Relaxed point defects in W2SSe3 (P63/mmc)

Each is one defect in a periodic cell, named by the atoms that it adds and removes. Nearby atoms may have rearranged, and its site needn't be the most stable one. Unless it was free, the lattice is the bulk crystal's, which may come from another functional.

One interstitial S atom (S13Se36W24, charge -2), relaxed in r2SCAN+rVV10:
73
Lattice="9.798 5.6569 0 0 11.3137 0 0 0 13.026" pbc="T T T"
S 4.903 2.832 -0.001
Se 1.64 0.946 1.698
Se 3.247 3.777 1.732
Se 1.624 6.574 1.704
Se 4.887 6.571 1.707
Se 8.167 6.585 1.697
Se 6.506 9.429 1.709
Se 4.903 12.22 1.745
Se 8.134 12.26 1.709
Se 9.785 15.09 1.7
S 0.001 3.777 1.833
S 3.271 9.422 1.837
S 6.538 15.082 1.893
W 1.564 4.701 3.431
W 4.928 4.682 3.407
W 8.133 4.7 3.407
W 6.53 7.529 3.367
W 3.246 7.567 3.373
W 9.791 7.584 3.369
W 1.664 10.345 3.369
W 4.851 10.316 3.434
W 8.182 10.342 3.374
W 3.268 13.195 3.389
W 6.52 13.235 3.414
W 9.79 13.198 3.367
S 3.233 9.403 4.938
S 9.766 9.413 4.935
Se 1.615 0.934 5.041
Se 4.89 6.608 5.045
Se 8.165 6.606 5.048
Se 0.003 9.423 5.044
Se 8.17 12.244 5.048
S 6.534 15.085 4.961
Se 3.25 3.765 5.069
Se 1.617 6.612 5.056
Se 6.537 9.401 5.055
Se 4.887 12.241 5.075
Se 4.915 4.732 7.948
Se 0.001 1.893 7.98
Se 1.632 4.729 7.976
Se 8.187 4.726 7.983
Se 3.265 7.573 7.968
Se 1.638 10.368 7.977
Se 4.912 10.366 7.979
Se 8.185 10.361 7.967
Se 6.552 13.209 7.955
S 3.268 1.888 8.063
S 0.036 7.561 8.088
S 6.569 7.57 8.086
W 3.282 3.739 9.61
W 6.533 3.778 9.634
W 1.62 6.631 9.65
W 4.951 6.658 9.589
W 1.669 12.274 9.617
W 4.874 12.292 9.617
W 8.238 12.272 9.592
W 0.012 3.775 9.657
W 8.138 6.628 9.654
W 0.011 9.39 9.655
W 3.272 9.444 9.657
W 6.556 9.407 9.65
S 3.264 1.892 11.132
S 0.003 7.539 11.19
S 6.53 7.551 11.186
Se 0.017 1.884 11.324
Se 1.667 4.714 11.314
Se 8.161 4.714 11.325
Se 4.899 4.753 11.278
Se 3.296 7.545 11.314
Se 1.635 10.388 11.327
Se 4.915 10.402 11.317
Se 8.178 10.4 11.321
Se 6.555 13.197 11.292

One interstitial S atom (S13Se36W24, charge -1, atomic moments summing to 0.8 μB), relaxed in r2SCAN+rVV10:
73
Lattice="9.798 5.6569 0 0 11.3137 0 0 0 13.026" pbc="T T T"
S 4.901 2.83 -0.001
Se 1.631 1.034 1.688
Se 1.618 6.664 1.699
Se 4.885 6.658 1.696
Se 8.167 6.674 1.689
Se 6.512 9.511 1.684
Se 8.139 12.347 1.696
Se 4.897 12.359 1.722
Se 9.782 15.175 1.694
Se 3.21 3.9 1.759
S 3.261 9.501 1.812
S 9.795 9.52 1.832
S 6.549 3.882 1.893
W 3.247 1.983 3.38
W 1.551 4.8 3.43
W 4.924 4.779 3.405
W 8.138 4.795 3.403
W 6.525 7.618 3.354
W 3.248 7.654 3.362
W 9.787 7.665 3.365
W 1.664 10.432 3.354
W 4.848 10.411 3.383
W 8.176 10.43 3.361
W 6.53 13.335 3.397
W 9.788 13.283 3.362
S 3.248 9.498 4.912
S 9.754 9.497 4.93
Se 1.615 1.014 5.034
S 6.536 3.861 4.952
Se 4.89 6.698 5.041
Se 8.157 6.697 5.044
Se 0.008 9.51 5.034
Se 6.518 9.498 5.028
Se 4.885 12.329 5.04
Se 8.165 12.328 5.039
Se 3.243 3.858 5.065
Se 1.618 6.708 5.057
Se 1.637 4.645 7.985
Se 4.917 4.644 7.984
Se 3.284 7.476 7.996
Se 9.794 7.464 7.989
Se 1.645 10.277 7.979
Se 4.912 10.276 7.983
Se 8.184 10.265 7.967
Se 6.559 13.116 7.958
Se 8.186 15.959 7.99
S 0.048 7.477 8.094
S 6.554 7.476 8.112
S 3.266 13.112 8.072
W 3.272 3.638 9.627
W 4.954 6.563 9.641
W 1.664 12.179 9.621
W 4.878 12.195 9.619
W 8.251 12.173 9.594
W 6.554 14.991 9.644
W 0.014 3.691 9.662
W 1.626 6.544 9.663
W 8.138 6.541 9.67
W 0.015 9.309 9.659
W 6.554 9.319 9.661
W 3.276 9.356 9.67
S 3.253 13.092 11.131
S 0.007 7.454 11.192
S 6.541 7.472 11.212
Se 0.02 1.798 11.33
Se 1.663 4.626 11.327
Se 4.905 4.615 11.302
Se 3.29 7.463 11.34
Se 1.635 10.3 11.334
Se 4.917 10.315 11.328
Se 8.184 10.309 11.325
Se 6.593 13.073 11.264
Se 8.171 15.939 11.336

One interstitial Se atom (S12Se37W24, charge -2), relaxed in r2SCAN+rVV10:
73
Lattice="9.798 5.6569 0 0 11.3137 0 0 0 13.026" pbc="T T T"
Se 4.903 2.832 -0.001
Se 1.638 0.945 1.724
Se 1.612 6.569 1.726
Se 4.878 6.557 1.733
Se 8.161 6.58 1.719
Se 6.495 9.421 1.732
Se 8.117 12.259 1.735
Se 9.776 15.088 1.722
Se 3.22 3.779 1.792
Se 4.892 12.198 1.804
S 3.263 9.414 1.862
S 9.787 9.431 1.857
S 6.528 15.076 1.938
W 4.921 4.68 3.449
W 8.126 4.697 3.435
W 6.522 7.523 3.388
W 3.236 7.56 3.396
W 9.783 7.58 3.392
W 1.656 10.342 3.393
W 8.17 10.337 3.397
W 3.254 13.187 3.434
W 9.78 13.196 3.388
W 1.543 4.702 3.465
W 4.84 10.298 3.469
W 6.514 13.23 3.456
S 6.531 3.77 4.998
S 3.218 9.394 4.965
S 9.75 9.407 4.962
Se 1.6 0.926 5.069
Se 3.234 3.764 5.104
Se 1.605 6.614 5.082
Se 4.882 6.61 5.071
Se 8.156 6.604 5.07
Se 6.532 9.391 5.081
Se 4.878 12.229 5.11
Se 8.168 12.237 5.074
Se 9.794 15.075 5.066
Se 1.634 4.737 7.95
Se 4.923 4.745 7.913
Se 3.269 7.583 7.943
Se 8.197 10.359 7.942
Se 6.568 13.209 7.919
Se 0.008 1.898 7.958
S 3.27 1.89 8.026
Se 1.646 10.37 7.954
Se 4.92 10.363 7.953
Se 8.203 16.048 7.954
S 0.052 7.567 8.061
S 6.584 7.58 8.058
W 3.288 3.743 9.568
W 0.022 3.778 9.636
W 6.548 3.787 9.589
W 1.632 6.637 9.627
W 8.146 6.632 9.631
W 4.961 6.676 9.554
W 0.019 9.394 9.631
W 6.566 9.414 9.627
W 3.28 9.451 9.636
W 1.676 12.277 9.589
W 4.881 12.294 9.575
W 8.259 12.271 9.558
S 3.275 1.898 11.087
Se 4.91 4.776 11.219
S 0.015 7.542 11.166
S 6.539 7.56 11.162
Se 6.582 13.194 11.232
Se 0.025 1.886 11.302
Se 1.685 4.715 11.289
Se 8.164 4.715 11.299
Se 3.307 7.552 11.291
Se 1.641 10.394 11.306
Se 4.924 10.416 11.291
Se 8.189 10.405 11.298

One interstitial Se atom (S12Se37W24, charge -1, atomic moments summing to 0.8 μB), relaxed in r2SCAN+rVV10:
73
Lattice="9.798 5.6569 0 0 11.3137 0 0 0 13.026" pbc="T T T"
Se 4.901 2.829 -0.001
Se 1.634 1.008 1.715
Se 1.613 6.634 1.724
Se 4.883 6.621 1.723
Se 8.168 6.643 1.715
Se 6.51 9.478 1.707
Se 8.132 12.322 1.724
Se 9.781 15.149 1.719
Se 3.195 3.877 1.812
S 3.259 9.469 1.838
Se 4.895 12.309 1.781
S 6.551 3.854 1.941
S 9.792 9.493 1.859
W 3.24 1.952 3.422
W 4.923 4.751 3.447
W 8.142 4.768 3.437
W 3.245 7.623 3.387
W 6.524 7.587 3.377
W 9.786 7.637 3.391
W 1.664 10.402 3.38
W 4.846 10.368 3.418
W 8.171 10.4 3.386
W 6.533 13.307 3.439
W 9.785 13.256 3.386
W 1.539 4.775 3.468
S 3.243 9.463 4.942
S 6.54 3.835 4.992
S 9.745 9.466 4.96
Se 1.608 0.982 5.063
Se 3.235 3.83 5.103
Se 1.614 6.685 5.084
Se 4.889 6.674 5.068
Se 8.155 6.672 5.07
Se 0.01 9.479 5.062
Se 6.519 9.462 5.056
Se 4.883 12.293 5.073
Se 8.169 12.296 5.068
Se 8.188 10.288 7.94
Se 6.567 13.144 7.92
Se 1.633 4.678 7.956
Se 4.919 4.681 7.951
Se 3.283 7.511 7.968
Se 9.792 7.495 7.961
Se 1.647 10.301 7.954
Se 4.913 10.299 7.956
S 3.262 13.139 8.031
Se 8.194 15.992 7.961
S 0.057 7.508 8.063
S 6.559 7.51 8.082
W 0.017 3.718 9.637
W 3.269 3.667 9.585
W 1.631 6.574 9.638
W 4.956 6.606 9.606
W 8.138 6.571 9.644
W 0.016 9.337 9.633
W 3.277 9.386 9.647
W 6.557 9.351 9.637
W 1.66 12.205 9.587
W 4.878 12.222 9.577
W 8.264 12.198 9.556
W 6.562 15.021 9.602
S 3.251 13.119 11.082
Se 4.907 4.665 11.243
S 0.01 7.481 11.165
S 6.543 7.505 11.186
Se 6.607 13.096 11.212
Se 0.021 1.825 11.305
Se 1.67 4.652 11.3
Se 3.292 7.495 11.317
Se 1.633 10.331 11.309
Se 8.189 10.34 11.299
Se 4.919 10.353 11.3
Se 8.168 15.966 11.308

One interstitial W atom (S12Se36W25, charge +4), relaxed in r2SCAN+rVV10:
73
Lattice="9.798 5.6569 0 0 11.3137 0 0 0 13.026" pbc="T T T"
W 4.891 3.114 0.178
Se 4.795 6.521 1.526
Se 8.087 6.526 1.541
Se 4.795 12.174 1.534
Se 2.981 3.624 1.574
Se 1.509 6.526 1.553
Se 6.432 9.337 1.562
Se 1.51 12.137 1.566
Se 8.08 12.138 1.57
Se 9.736 14.985 1.563
S 3.165 9.336 1.688
S 9.649 9.335 1.708
S 6.548 14.916 1.709
W 4.821 4.532 3.124
W 1.44 4.635 3.244
W 6.436 7.439 3.209
W 3.157 7.482 3.211
W 9.69 7.482 3.242
W 1.572 10.252 3.243
W 4.76 10.252 3.233
W 9.696 13.106 3.244
W 8.076 15.942 3.218
W 8.076 10.258 3.253
W 3.132 13.07 3.255
W 6.453 13.096 3.258
S 6.427 14.995 4.737
Se 4.795 6.442 4.829
S 3.183 9.314 4.773
S 9.681 9.334 4.801
Se 3.165 3.681 4.874
Se 1.542 6.517 4.918
Se 8.053 6.508 4.906
Se 6.405 9.314 4.908
Se 1.52 12.15 4.929
Se 4.792 12.152 4.921
Se 8.066 12.157 4.938
Se 9.697 14.999 4.917
Se 0.121 1.967 8.136
Se 1.729 4.809 8.093
Se 5.002 4.827 8.106
Se 8.298 4.82 8.094
Se 3.375 7.65 8.105
Se 1.739 10.484 8.136
Se 5.007 10.465 8.12
Se 8.278 10.47 8.12
Se 6.649 13.281 8.113
S 0.104 7.625 8.248
S 6.638 7.651 8.238
S 3.369 1.972 8.267
W 6.677 3.881 9.744
W 1.777 1.055 9.828
W 0.112 3.862 9.795
W 3.344 3.852 9.763
W 1.718 6.704 9.783
W 5.037 6.743 9.776
W 8.23 6.71 9.789
W 0.106 9.477 9.793
W 3.369 9.529 9.797
W 6.647 9.494 9.793
W 4.99 12.36 9.786
W 8.31 12.36 9.802
S 0.119 7.626 11.329
S 6.638 7.648 11.33
S 3.449 2.026 11.369
Se 5.024 4.806 11.412
Se 0.089 1.979 11.471
Se 1.737 4.815 11.46
Se 8.277 4.806 11.453
Se 3.367 7.643 11.459
Se 1.73 10.451 11.473
Se 5.011 10.46 11.466
Se 8.275 10.458 11.468
Se 6.612 13.338 11.484

One interstitial W atom (S12Se36W25, charge +2, atomic moments summing to 1.8 μB), loosely relaxed in r2SCAN+rVV10:
73
Lattice="9.798 5.6569 0 0 11.3137 0 0 0 13.026" pbc="T T T"
W 3.336 1.996 0.325
Se 1.596 0.948 1.636
Se 1.62 6.618 1.644
Se 4.907 6.623 1.632
Se 8.165 6.618 1.627
Se 0.007 9.433 1.626
Se 6.53 9.424 1.642
Se 8.176 12.269 1.634
Se 3.21 3.951 1.687
Se 4.978 12.175 1.668
S 6.527 3.788 1.754
S 3.269 9.415 1.76
S 9.781 9.46 1.77
W 3.286 1.899 3.341
W 4.954 4.728 3.319
W 8.137 4.708 3.288
W 6.535 7.547 3.31
W 3.263 7.58 3.312
W 9.78 7.632 3.317
W 1.689 10.338 3.309
W 4.844 10.317 3.337
W 8.183 10.367 3.311
W 9.797 13.216 3.31
W 6.544 13.265 3.306
W 1.536 4.732 3.361
S 6.55 3.787 4.855
S 3.253 9.415 4.876
S 9.758 9.439 4.887
Se 1.631 0.955 4.968
Se 3.262 3.794 4.986
Se 1.623 6.635 5.005
Se 4.903 6.614 4.99
Se 8.167 6.596 4.973
Se 6.532 9.424 4.99
Se 4.914 12.256 4.986
Se 8.16 12.275 4.98
Se 9.792 15.105 4.97
Se 1.617 4.718 8.037
Se 4.92 4.719 8.04
Se 9.766 7.533 8.032
Se 1.622 10.322 8.029
Se 4.912 10.314 8.022
Se 6.575 13.193 8.031
Se 3.269 7.517 8.073
Se 8.164 10.358 8.067
S 3.266 13.178 8.141
Se 8.17 16.013 8.07
S 0.004 7.523 8.194
S 6.53 7.52 8.194
W 4.927 12.218 9.649
W 0.007 3.749 9.726
W 3.269 3.764 9.668
W 1.601 6.6 9.739
W 4.935 6.597 9.741
W 8.131 6.605 9.736
W 0.006 9.368 9.734
W 3.268 9.419 9.722
W 6.534 9.368 9.73
W 1.614 12.225 9.661
W 8.205 12.259 9.737
W 6.529 15.065 9.727
S 3.279 13.152 11.057
S 0.003 7.525 11.285
S 6.532 7.527 11.284
Se 0.007 1.86 11.391
Se 1.643 4.686 11.394
Se 4.891 4.685 11.402
Se 3.268 7.535 11.407
Se 1.628 10.364 11.388
Se 4.907 10.363 11.383
Se 8.169 10.351 11.404
Se 6.521 13.174 11.39
Se 8.164 16.008 11.405

One interstitial W atom (S12Se36W25, charge +3, atomic moments summing to 2.8 μB), relaxed in r2SCAN+rVV10:
73
Lattice="9.798 5.6569 0 0 11.3137 0 0 0 13.026" pbc="T T T"
W 4.912 14.143 0.001
Se 1.537 0.888 1.607
Se 3.153 3.719 1.637
Se 4.801 6.545 1.607
Se 1.53 6.554 1.599
Se 8.085 6.557 1.589
Se 6.443 9.359 1.598
Se 4.795 12.188 1.642
Se 8.068 12.2 1.607
Se 9.721 15.033 1.59
S 3.171 9.354 1.73
S 9.688 9.382 1.732
S 6.399 3.7 1.756
W 3.151 1.822 3.312
W 1.475 4.661 3.282
W 4.823 4.661 3.308
W 8.058 4.655 3.256
W 3.166 7.516 3.274
W 6.444 7.48 3.269
W 9.704 7.532 3.271
W 1.578 10.296 3.27
W 4.771 10.264 3.279
W 8.092 10.301 3.274
W 6.449 13.165 3.307
W 9.7 13.151 3.27
S 6.456 3.727 4.817
S 3.173 9.363 4.823
S 9.693 9.379 4.824
Se 8.079 6.54 4.939
Se 6.437 9.364 4.949
Se 9.703 15.04 4.937
Se 1.521 0.879 4.957
Se 3.151 3.727 4.962
Se 1.531 6.552 4.953
Se 4.806 6.559 4.957
Se 4.804 12.18 4.958
Se 8.08 12.198 4.958
Se 0.1 1.934 8.086
Se 1.721 4.775 8.066
Se 4.997 4.793 8.065
Se 8.28 4.781 8.066
Se 3.366 7.61 8.075
Se 1.722 10.433 8.085
Se 4.995 10.415 8.067
Se 8.27 10.421 8.071
Se 6.65 13.247 8.064
S 3.346 1.932 8.207
S 0.109 7.594 8.199
S 6.628 7.611 8.201
W 3.353 3.808 9.717
W 6.65 3.84 9.711
W 1.71 6.673 9.75
W 5.031 6.709 9.745
W 6.635 9.458 9.75
W 4.976 12.313 9.716
W 8.329 12.311 9.742
W 0.101 3.822 9.754
W 8.224 6.677 9.753
W 0.098 9.442 9.753
W 3.358 9.493 9.755
W 1.744 12.318 9.767
S 3.4 1.962 11.271
S 0.115 7.591 11.292
S 6.631 7.619 11.294
Se 0.082 1.94 11.433
Se 1.733 4.773 11.416
Se 5.002 4.785 11.383
Se 8.264 4.772 11.417
Se 3.36 7.614 11.425
Se 1.717 10.416 11.435
Se 5 10.429 11.417
Se 8.272 10.418 11.425
Se 6.649 13.255 11.381

One interstitial W atom (S12Se36W25, charge +1, atomic moments summing to 2.6 μB), loosely relaxed in r2SCAN+rVV10:
73
Lattice="9.798 5.6569 0 0 11.3137 0 0 0 13.026" pbc="T T T"
W 3.274 1.89 0.344
Se 1.627 6.616 1.647
Se 8.151 6.604 1.645
Se 3.279 3.891 1.669
Se 4.908 6.61 1.661
Se 0.001 9.421 1.66
Se 6.525 9.429 1.655
Se 1.549 12.196 1.669
Se 4.954 12.225 1.678
Se 8.166 12.268 1.654
S 6.528 3.774 1.782
S 3.266 9.434 1.782
S 9.794 9.435 1.786
W 1.575 4.721 3.341
W 8.127 4.703 3.32
W 3.26 7.586 3.322
W 6.535 7.55 3.329
W 9.766 7.595 3.339
W 4.849 10.324 3.349
W 8.19 10.36 3.322
W 9.797 13.198 3.328
W 6.55 13.269 3.348
W 3.262 1.893 3.367
W 4.965 4.705 3.352
W 1.678 10.324 3.352
S 6.554 3.784 4.896
S 3.266 9.409 4.897
S 9.784 9.439 4.879
Se 1.618 0.944 5
Se 3.261 3.79 5.002
Se 1.633 6.615 5.004
Se 4.9 6.62 5.004
Se 8.156 6.596 5.002
Se 6.542 9.43 5.003
Se 4.907 12.255 5.001
Se 8.172 12.254 5.003
Se 9.783 15.081 5.002
Se 1.614 4.729 8.014
Se 4.925 4.729 8.012
Se 9.77 7.542 8.013
Se 1.627 10.332 8.011
Se 4.911 10.331 8.012
Se 8.164 10.366 8.046
Se 6.568 13.199 8.013
Se 3.27 7.53 8.05
S 3.269 13.191 8.129
Se 8.172 16.021 8.05
S 0.005 7.534 8.17
S 6.536 7.534 8.17
W 3.272 3.776 9.645
W 1.625 12.239 9.644
W 4.916 12.241 9.644
W 0.009 3.76 9.703
W 1.599 6.61 9.715
W 4.942 6.608 9.713
W 8.134 6.615 9.714
W 0.009 9.378 9.713
W 3.269 9.429 9.705
W 6.535 9.378 9.711
W 8.204 12.271 9.711
W 6.527 15.072 9.706
S 3.269 13.189 11.08
S 0.002 7.535 11.263
S 6.534 7.535 11.263
Se 0.015 1.869 11.368
Se 1.649 4.698 11.369
Se 4.887 4.7 11.371
Se 3.271 7.54 11.383
Se 1.633 10.379 11.37
Se 4.905 10.377 11.369
Se 8.171 10.362 11.382
Se 6.524 13.182 11.369
Se 8.164 16.015 11.383

Se in place of one W atom (S12Se37W23, charge -1, atomic moments summing to 0.8 μB), loosely relaxed in r2SCAN+rVV10:
72
Lattice="9.798 5.6569 0 0 11.3137 0 0 0 13.026" pbc="T T T"
Se 1.485 0.914 1.545
Se 5.071 12.216 1.513
Se 3.261 3.823 1.611
Se 1.64 6.634 1.576
Se 4.883 6.626 1.575
Se 8.118 6.579 1.557
Se 6.56 9.408 1.574
Se 8.213 12.236 1.562
Se 9.766 15.079 1.576
S 0.015 3.777 1.724
S 6.511 3.775 1.722
S 3.266 9.456 1.712
W 4.922 4.745 3.256
W 8.111 4.7 3.256
W 1.605 4.756 3.254
W -0.001 7.545 3.255
W 6.521 7.541 3.256
W 3.259 7.602 3.256
W 9.681 7.576 3.256
W 1.602 10.319 3.257
W 4.933 10.322 3.256
W 8.212 10.348 3.255
Se 3.31 12.55 3.261
W 6.638 13.239 3.255
S 0.016 3.778 4.787
S 6.511 3.774 4.789
S 3.267 9.456 4.8
Se 3.261 3.825 4.901
Se 1.641 6.632 4.934
Se 4.884 6.627 4.937
Se 6.561 9.407 4.937
Se 8.214 12.236 4.948
Se 9.765 15.077 4.936
Se 1.484 0.914 4.971
Se 8.118 6.578 4.956
Se 5.074 12.215 4.998
Se 0.008 1.879 8.097
Se 1.644 4.707 8.091
Se 4.9 4.708 8.091
Se 3.274 7.533 8.098
Se 1.638 10.367 8.096
Se 4.906 10.364 8.097
Se 8.17 10.367 8.095
Se 6.54 13.195 8.099
Se 8.172 16.022 8.098
S 0.008 7.537 8.226
S 6.537 7.535 8.225
S 3.272 13.196 8.224
W 3.275 3.731 9.769
W 0.009 3.769 9.768
W 1.609 6.608 9.769
W 4.938 6.606 9.769
W 8.141 6.612 9.769
W 0.01 9.386 9.769
W 3.272 9.422 9.769
W 6.541 9.385 9.768
W 1.673 12.268 9.769
W 4.874 12.27 9.769
W 8.205 12.268 9.769
W 6.534 15.084 9.771
S 0.008 7.536 11.313
S 6.538 7.536 11.312
S 3.273 13.195 11.314
Se 0.008 1.881 11.439
Se 1.643 4.707 11.447
Se 4.9 4.709 11.449
Se 3.273 7.534 11.441
Se 1.638 10.366 11.442
Se 4.907 10.364 11.44
Se 8.171 10.367 11.441
Se 6.539 13.194 11.44
Se 8.173 16.023 11.441

W in place of one S atom (S11Se36W25, charge -2, atomic moments summing to 1.8 μB), loosely relaxed in r2SCAN+rVV10:
72
Lattice="9.798 5.6569 0 0 11.3137 0 0 0 13.026" pbc="T T T"
W 0.035 3.752 1.316
Se 1.628 0.976 1.591
Se 3.229 3.754 1.589
Se 1.63 6.58 1.585
Se 4.894 6.582 1.583
Se 8.18 6.609 1.584
Se 0.01 9.437 1.585
Se 6.567 9.402 1.572
Se 4.919 12.242 1.584
Se 8.203 12.235 1.574
S 3.279 9.425 1.711
S 6.54 15.072 1.71
W 8.244 10.32 3.233
W 1.59 4.69 3.259
W 4.933 4.681 3.253
W 6.529 7.518 3.252
W 0.017 7.553 3.254
W 3.273 7.576 3.258
W 9.796 7.588 3.261
W 4.886 10.345 3.256
W 1.676 10.353 3.256
W 3.291 13.182 3.262
W 6.545 13.221 3.256
W 8.137 16.003 3.259
S 0.016 3.76 4.8
S 3.282 9.426 4.795
S 6.538 15.07 4.794
Se 3.279 3.758 4.937
Se 1.642 6.611 4.939
Se 4.899 6.584 4.926
Se 8.157 6.583 4.94
Se 0.01 9.432 4.927
Se 6.545 9.406 4.926
Se 1.65 12.248 4.937
Se 4.927 12.239 4.928
Se 8.187 12.251 4.925
Se 1.629 4.716 8.101
Se 4.879 4.72 8.13
Se 8.165 4.73 8.128
Se 3.254 7.534 8.129
Se 9.795 7.546 8.101
Se 1.621 10.386 8.128
Se 4.902 10.374 8.119
Se 8.155 10.378 8.098
Se 6.531 13.197 8.12
S 3.263 1.887 8.229
S 6.526 7.55 8.227
S 9.788 13.206 8.227
W 1.676 0.993 9.791
W 3.242 3.708 9.791
W 6.525 3.775 9.788
W 1.555 6.616 9.788
W 4.945 6.633 9.792
W 8.114 6.657 9.788
W 3.26 9.434 9.787
W 6.54 9.375 9.785
W 9.79 9.433 9.768
W 4.85 12.285 9.788
W 8.216 12.279 9.785
W 9.795 15.034 9.792
Se 4.879 4.72 11.449
Se 8.164 4.731 11.448
Se 3.251 7.535 11.447
S 6.524 7.551 11.352
S 3.269 13.197 11.357
S 9.786 13.207 11.352
Se 1.603 4.703 11.481
Se 9.794 7.573 11.481
Se 1.621 10.385 11.451
Se 4.903 10.374 11.451
Se 8.17 10.369 11.468
Se 6.533 13.196 11.45

W in place of one S atom (S11Se36W25, charge -4), relaxed in r2SCAN+rVV10:
72
Lattice="9.798 5.6569 0 0 11.3137 0 0 0 13.026" pbc="T T T"
W 0.003 3.771 0.385
Se 1.609 6.635 1.45
Se 8.123 6.6 1.45
Se 3.287 3.733 1.452
Se 4.857 6.582 1.483
Se 6.505 9.399 1.452
Se 4.932 12.235 1.489
Se 1.675 12.254 1.453
Se 8.176 12.293 1.453
Se 9.791 15.128 1.484
S 3.266 9.431 1.625
S 6.53 15.082 1.626
W 1.543 4.666 2.981
W 9.794 7.64 2.984
W 8.246 10.322 2.986
W 6.502 7.531 3.13
W 3.289 13.184 3.138
W 9.791 13.23 3.132
W 4.928 4.697 3.168
W 8.126 4.699 3.17
W 3.258 7.582 3.168
W 1.66 10.351 3.17
W 4.862 10.354 3.176
W 6.526 13.238 3.176
S 9.796 9.428 4.519
S 6.529 3.773 4.716
S 3.262 9.427 4.716
Se 1.586 0.989 4.765
Se 3.2 3.787 4.763
Se 1.608 6.54 4.762
Se 4.895 6.601 4.839
Se 8.202 6.649 4.764
Se 6.591 9.44 4.764
Se 8.181 12.197 4.765
Se 4.897 12.256 4.848
Se 9.793 15.085 4.842
Se 4.857 4.703 8.191
Se 8.177 4.761 8.197
Se 3.234 7.51 8.198
Se 1.624 10.415 8.19
Se 4.946 10.353 8.189
Se 6.572 13.17 8.188
Se 0.005 1.967 8.309
Se 1.566 4.671 8.309
S 6.524 7.539 8.308
S 0 7.555 8.309
Se 8.236 10.332 8.303
S 3.285 13.189 8.308
W 6.529 3.769 9.828
W 3.267 9.433 9.828
W 1.724 1.013 9.88
W 3.251 3.659 9.88
W 1.525 6.629 9.883
W 4.936 6.614 9.863
W 8.089 6.681 9.882
W 6.56 9.327 9.88
W 0.009 9.394 9.862
W 4.881 12.269 9.857
W 8.266 12.288 9.881
W 9.79 9.432 10.109
Se 4.901 4.701 11.509
Se 8.155 4.724 11.501
Se 3.255 7.549 11.502
S 6.509 7.531 11.458
S -0.001 7.574 11.458
Se 1.648 10.378 11.51
Se 4.903 10.356 11.507
S 3.307 13.177 11.456
Se 6.547 13.207 11.508
Se 0.011 1.836 11.816
Se 1.68 4.732 11.811
Se 8.114 10.404 11.835

W in place of one S atom (S11Se36W25, charge +1, atomic moments summing to 0.9 μB), relaxed in r2SCAN+rVV10:
72
Lattice="9.798 5.6569 0 0 11.3137 0 0 0 13.026" pbc="T T T"
W 0.026 3.765 1.393
Se 1.638 0.975 1.539
Se 3.238 3.749 1.537
Se 1.588 6.587 1.528
Se 4.873 6.596 1.533
Se 8.152 6.644 1.528
Se 6.552 9.405 1.54
Se 4.917 12.245 1.534
Se 8.193 12.251 1.542
Se 9.788 15.109 1.533
S 6.529 3.78 1.66
S 3.258 9.424 1.66
W 1.549 4.684 3.226
W 4.914 4.695 3.203
W 8.127 4.72 3.204
W 6.502 7.53 3.215
W 3.241 7.57 3.204
W 9.779 7.636 3.22
W 4.865 10.345 3.205
W 8.254 10.317 3.211
W 1.658 10.363 3.203
W 3.289 13.185 3.217
W 6.535 13.241 3.205
W 9.793 13.23 3.215
S 6.529 3.781 4.739
S 3.258 9.423 4.739
S 9.788 9.432 4.829
Se 3.269 3.753 4.885
Se 1.614 6.62 4.898
Se 4.865 6.585 4.881
Se 8.138 6.604 4.896
Se 6.515 9.416 4.881
Se 4.925 12.241 4.879
Se 1.648 12.261 4.88
Se 8.166 12.277 4.878
Se 9.792 15.121 4.88
Se 0.006 1.875 8.118
Se 1.645 4.715 8.118
Se 4.898 4.711 8.118
Se 8.17 4.716 8.118
Se 3.268 7.539 8.118
Se 1.636 10.375 8.118
Se 4.909 10.366 8.118
Se 8.162 10.374 8.115
Se 6.542 13.194 8.118
S 0.004 7.545 8.246
S 6.533 7.539 8.246
S 3.273 13.196 8.246
W 3.274 3.727 9.794
W 0.003 3.77 9.771
W 1.601 6.62 9.793
W 4.933 6.614 9.791
W 8.133 6.619 9.793
W 0.006 9.393 9.791
W 3.269 9.427 9.788
W 6.539 9.384 9.793
W 1.676 12.273 9.794
W 4.877 12.271 9.79
W 8.207 12.274 9.793
W 6.536 15.084 9.788
S 0.004 7.547 11.336
S 6.531 7.538 11.336
S 3.278 13.193 11.336
Se 0.005 1.897 11.459
Se 1.626 4.705 11.458
Se 4.903 4.712 11.461
Se 3.269 7.542 11.459
Se 1.637 10.37 11.461
Se 4.903 10.366 11.459
Se 8.18 10.363 11.461
Se 6.539 13.199 11.459
Se 8.167 16.026 11.459
